Relaxed surfaces of Sc5GeTe4 (I4/m)

Miller indices refer to the conventional cell with roughly a = 9.3 Å, c = 5.8 Å. A slab's termination, or an adsorbate's site, needn't be the most stable one. Unless it was free, the lattice is the bulk crystal's, which may come from another functional.

A (001) slab (4 Ge, 20 Sc and 16 Te atoms), relaxed in r2SCAN:
40
Lattice="9.2385 0 0 0 9.2385 0 0 0 23.5948" pbc="T T F"
Te 6.442 0.895 7.191
Te 0.895 2.796 7.191
Te 8.344 6.442 7.191
Te 2.796 8.344 7.191
Ge 4.619 4.619 7.517
Sc 3.755 2.093 7.679
Sc 7.146 3.755 7.679
Sc 2.093 5.483 7.679
Sc 5.483 7.146 7.679
Sc 0 0 7.821
Sc 6.731 0.876 10.181
Sc 0.876 2.508 10.181
Sc 8.363 6.731 10.181
Sc 2.508 8.363 10.181
Ge 0 0 10.445
Sc 4.619 4.619 10.401
Te 3.761 1.796 10.466
Te 7.442 3.761 10.466
Te 1.796 5.478 10.466
Te 5.478 7.442 10.466
Te 6.416 0.859 13.129
Te 0.859 2.823 13.129
Ge 4.619 4.619 13.15
Te 8.38 6.416 13.129
Te 2.823 8.38 13.129
Sc 0 0 13.194
Sc 3.743 2.111 13.413
Sc 7.127 3.743 13.413
Sc 2.111 5.495 13.413
Sc 5.495 7.127 13.413
Sc 4.619 4.619 15.774
Sc 6.712 0.864 15.916
Sc 0.864 2.527 15.916
Sc 8.375 6.712 15.916
Sc 2.527 8.375 15.916
Ge 0 0 16.078
Te 3.725 1.823 16.404
Te 7.415 3.725 16.404
Te 1.823 5.514 16.404
Te 5.514 7.415 16.404

A (310) slab (4 Ge, 20 Sc and 16 Te atoms), relaxed in r2SCAN:
40
Lattice="5.7966 0 0 2.8983 14.6073 0 0 0 24.2223" pbc="T T F"
Te 5.797 0.118 7.381
Te 2.898 2.952 7.434
Te 5.797 11.645 7.441
Ge 5.797 5.853 7.698
Te 2.898 8.832 7.668
Sc 5.797 3.175 7.957
Sc 2.898 5.873 7.968
Sc 5.797 8.474 7.987
Sc 2.898 11.883 8.049
Sc 5.797 14.596 8.088
Sc 2.898 2.688 10.425
Sc 5.797 5.868 10.381
Sc 5.797 12.008 10.399
Sc 2.898 14.604 10.408
Ge 2.898 0.046 10.688
Te 5.797 2.93 10.795
Te 2.898 5.761 10.803
Sc 2.898 8.703 10.84
Te 5.797 8.856 10.796
Te 2.898 11.658 10.842
Sc 2.898 0.061 13.383
Te 2.898 3.003 13.42
Te 5.797 5.835 13.427
Te 5.797 11.713 13.38
Te 2.898 14.516 13.426
Ge 2.898 8.718 13.534
Sc 5.797 2.896 13.842
Sc 2.898 6.076 13.797
Sc 5.797 8.767 13.815
Sc 2.898 11.363 13.823
Sc 2.898 8.776 16.134
Sc 5.797 0.29 16.235
Sc 5.797 11.489 16.173
Sc 2.898 2.892 16.254
Sc 5.797 5.59 16.265
Ge 5.797 2.912 16.524
Te 5.797 14.54 16.554
Te 2.898 5.813 16.788
Te 5.797 8.646 16.841
Te 2.898 11.727 16.781

A (110) slab (2 Ge, 10 Sc and 8 Te atoms), relaxed in r2SCAN:
20
Lattice="5.7966 0 0 2.8983 6.5326 0 0 0 26.6357" pbc="T T F"
Te 5.797 1.468 7.294
Sc 2.898 1.412 7.871
Te 2.898 4.087 8.597
Sc 5.797 3.937 9.023
Sc 5.797 0.099 9.971
Ge 5.797 6.483 10.004
Sc 2.898 2.392 11.135
Te 5.797 2.585 11.533
Sc 5.797 5.431 12.41
Te 2.898 5.152 12.626
Te 2.898 1.381 14.01
Sc 5.797 1.102 14.226
Te 5.797 3.947 15.103
Sc 2.898 4.141 15.501
Ge 5.797 0.05 16.632
Sc 5.797 6.433 16.664
Sc 5.797 2.596 17.612
Te 2.898 2.446 18.038
Sc 2.898 5.121 18.765
Te 5.797 5.064 19.341
